Relaxed structures: LaPt2ZnSi

The amount of Al in LaPt2ZnSi was varied, by putting it in place of one Zn atom in cells of 40 and 20 atoms. In each cell the atoms and the lattice relaxed.

LaPt2ZnSi (P4/nmm), relaxed in SG4 (VASP):
{"group": "P4/nmm", "origin": 2, "cell": {"a": 4.171, "c": 10.525}, "sites": [["La", "2c", 0.25, 0.25, 0.7494], ["Pt", "2a", 0.25, 0.75, 0], ["Pt", "2c", 0.25, 0.25, 0.3504], ["Si", "2c", 0.25, 0.25, 0.1229], ["Zn", "2b", 0.25, 0.75, 0.5]]}

LaPt2ZnSi (P4/nmm), relaxed in r2SCAN+SOC (our DFT code):
{"group": "P4/nmm", "origin": 2, "cell": {"a": 4.239, "c": 10.427}, "sites": [["La", "2c", 0.25, 0.25, 0.7481], ["Pt", "2a", 0.25, 0.75, 0], ["Pt", "2c", 0.25, 0.25, 0.3521], ["Si", "2c", 0.25, 0.25, 0.1215], ["Zn", "2b", 0.25, 0.75, 0.5]]}

LaPt2ZnSi (P4/nmm), relaxed in HSE06 (our DFT code):
{"group": "P4/nmm", "origin": 2, "cell": {"a": 4.221, "c": 10.587}, "sites": [["La", "2c", 0.25, 0.25, 0.7529], ["Pt", "2a", 0.25, 0.75, 0], ["Pt", "2c", 0.25, 0.25, 0.3482], ["Si", "2c", 0.25, 0.25, 0.12], ["Zn", "2b", 0.25, 0.75, 0.5]]}

Al substituting for Zn in LaPt2ZnSi (P4/nmm), 12.5% Al, relaxed in r2SCAN (our DFT code):
{"group": "I-4m2", "cell": {"a": 8.523, "c": 20.73}, "sites": [["Al", "2a", 0, 0, 0], ["La", "8i", 0, 0.2504, 0.6244], ["La", "8i", 0, 0.2521, 0.125], ["Pt", "2c", 0, 0.5, 0.25], ["Pt", "2d", 0, 0.5, 0.75], ["Pt", "4e", 0, 0, 0.2499], ["Pt", "8h", 0.2498, 0.2502, 0.75], ["Pt", "8i", 0, 0.2444, 0.9273], ["Pt", "8i", 0, 0.2502, 0.4264], ["Si", "8i", 0, 0.2494, 0.3104], ["Si", "8i", 0, 0.2505, 0.811], ["Zn", "2b", 0, 0, 0.5], ["Zn", "4f", 0, 0.5, 0.5014], ["Zn", "8g", 0.2498, 0.2498, 0.5]]}

Al substituting for Zn in LaPt2ZnSi (P4/nmm), 12.5% Al, relaxed in PBEsol (our DFT code):
{"group": "I-4m2", "cell": {"a": 8.421, "c": 20.758}, "sites": [["Al", "2a", 0, 0, 0], ["La", "8i", 0, 0.2501, 0.6243], ["La", "8i", 0, 0.2522, 0.1249], ["Pt", "2c", 0, 0.5, 0.25], ["Pt", "2d", 0, 0.5, 0.75], ["Pt", "4e", 0, 0, 0.2497], ["Pt", "8h", 0.2494, 0.2506, 0.75], ["Pt", "8i", 0, 0.2452, 0.9272], ["Pt", "8i", 0, 0.25, 0.426], ["Si", "8i", 0, 0.2495, 0.3109], ["Si", "8i", 0, 0.2504, 0.8118], ["Zn", "2b", 0, 0, 0.5], ["Zn", "4f", 0, 0.5, 0.501], ["Zn", "8g", 0.2493, 0.2493, 0.5]]}

Al substituting for Zn in LaPt2ZnSi (P4/nmm), 12.5% Al, relaxed in SG4 (VASP):
{"group": "I-4m2", "cell": {"a": 8.384, "c": 20.872}, "sites": [["Al", "2a", 0, 0, 0], ["La", "8i", 0, 0.2501, 0.6248], ["La", "8i", 0, 0.252, 0.1253], ["Pt", "2c", 0, 0.5, 0.25], ["Pt", "2d", 0, 0.5, 0.75], ["Pt", "4e", 0, 0, 0.2497], ["Pt", "8h", 0.2495, 0.2505, 0.75], ["Pt", "8i", 0, 0.2451, 0.9268], ["Pt", "8i", 0, 0.2501, 0.4255], ["Si", "8i", 0, 0.2494, 0.3112], ["Si", "8i", 0, 0.2505, 0.812], ["Zn", "2b", 0, 0, 0.5], ["Zn", "4f", 0, 0.5, 0.501], ["Zn", "8g", 0.2492, 0.2492, 0.5]]}

Al substituting for Zn in LaPt2ZnSi (P4/nmm), 12.5% Al, relaxed in r2SCAN+SOC (our DFT code):
{"group": "I-4m2", "cell": {"a": 8.507, "c": 20.723}, "sites": [["Al", "2a", 0, 0, 0], ["La", "8i", 0, 0.2503, 0.6242], ["La", "8i", 0, 0.252, 0.1248], ["Pt", "2c", 0, 0.5, 0.25], ["Pt", "2d", 0, 0.5, 0.75], ["Pt", "4e", 0, 0, 0.2499], ["Pt", "8h", 0.2496, 0.2504, 0.75], ["Pt", "8i", 0, 0.2447, 0.9275], ["Pt", "8i", 0, 0.2501, 0.4265], ["Si", "8i", 0, 0.2495, 0.3107], ["Si", "8i", 0, 0.2505, 0.8113], ["Zn", "2b", 0, 0, 0.5], ["Zn", "4f", 0, 0.5, 0.5012], ["Zn", "8g", 0.2497, 0.2497, 0.5]]}

Al substituting for Zn in LaPt2ZnSi (P4/nmm), 12.5% Al, relaxed in HSE06 (our DFT code):
{"group": "I-4m2", "cell": {"a": 8.488, "c": 20.938}, "sites": [["Al", "2a", 0, 0, 0], ["La", "8i", 0, 0.2513, 0.6264], ["La", "8i", 0, 0.2519, 0.1264], ["Pt", "2c", 0, 0.5, 0.25], ["Pt", "2d", 0, 0.5, 0.75], ["Pt", "4e", 0, 0, 0.25], ["Pt", "8h", 0.2492, 0.2508, 0.25], ["Pt", "8i", 0, 0.2423, 0.9258], ["Pt", "8i", 0, 0.2503, 0.4248], ["Si", "8i", 0, 0.249, 0.3102], ["Si", "8i", 0, 0.2511, 0.8103], ["Zn", "2b", 0, 0, 0.5], ["Zn", "4f", 0, 0.5, 0.5017], ["Zn", "8g", 0.2497, 0.2497, 0.5]]}

Al substituting for Zn in LaPt2ZnSi (P4/nmm), 25% Al, relaxed in r2SCAN (our DFT code):
{"group": "I-42m", "cell": {"a": 6.021, "c": 20.771}, "sites": [["Al", "2a", 0, 0, 0], ["La", "8i", 0.2474, 0.2474, 0.625], ["Pt", "4d", 0, 0.5, 0.25], ["Pt", "4e", 0, 0, 0.2484], ["Pt", "8i", 0.2448, 0.2448, 0.9274], ["Si", "8i", 0.2488, 0.2488, 0.3111], ["Zn", "2b", 0, 0, 0.5], ["Zn", "4c", 0, 0.5, 0]]}

Al substituting for Zn in LaPt2ZnSi (P4/nmm), 25% Al, relaxed in PBEsol (our DFT code):
{"group": "I-42m", "cell": {"a": 5.948, "c": 20.793}, "sites": [["Al", "2a", 0, 0, 0], ["La", "8i", 0.2476, 0.2476, 0.6246], ["Pt", "4d", 0, 0.5, 0.25], ["Pt", "4e", 0, 0, 0.2486], ["Pt", "8i", 0.2454, 0.2454, 0.9271], ["Si", "8i", 0.2489, 0.2489, 0.3119], ["Zn", "2b", 0, 0, 0.5], ["Zn", "4c", 0, 0.5, 0]]}

Al substituting for Zn in LaPt2ZnSi (P4/nmm), 25% Al, relaxed in SG4 (VASP):
{"group": "I-42m", "cell": {"a": 5.926, "c": 20.88}, "sites": [["Al", "2a", 0, 0, 0], ["La", "8i", 0.2478, 0.2478, 0.625], ["Pt", "4d", 0, 0.5, 0.25], ["Pt", "4e", 0, 0, 0.2487], ["Pt", "8i", 0.2453, 0.2453, 0.9267], ["Si", "8i", 0.2488, 0.2488, 0.3122], ["Zn", "2b", 0, 0, 0.5], ["Zn", "4c", 0, 0.5, 0]]}

Al substituting for Zn in LaPt2ZnSi (P4/nmm), 25% Al, relaxed in r2SCAN+SOC (our DFT code):
{"group": "I-42m", "cell": {"a": 6.016, "c": 20.718}, "sites": [["Al", "2a", 0, 0, 0], ["La", "8i", 0.2476, 0.2476, 0.6247], ["Pt", "4d", 0, 0.5, 0.25], ["Pt", "4e", 0, 0, 0.2489], ["Pt", "8i", 0.2449, 0.2449, 0.9276], ["Si", "8i", 0.2493, 0.2493, 0.3115], ["Zn", "2b", 0, 0, 0.5], ["Zn", "4c", 0, 0.5, 0]]}

Al substituting for Zn in LaPt2ZnSi (P4/nmm), 25% Al, relaxed in HSE06 (our DFT code):
{"group": "I-42m", "cell": {"a": 6.005, "c": 20.902}, "sites": [["Al", "2a", 0, 0, 0], ["La", "8i", 0.2472, 0.2472, 0.6264], ["Pt", "4d", 0, 0.5, 0.25], ["Pt", "4e", 0, 0, 0.248], ["Pt", "8i", 0.2432, 0.2432, 0.9261], ["Si", "8i", 0.2483, 0.2483, 0.3106], ["Zn", "2b", 0, 0, 0.5], ["Zn", "4c", 0, 0.5, 0]]}
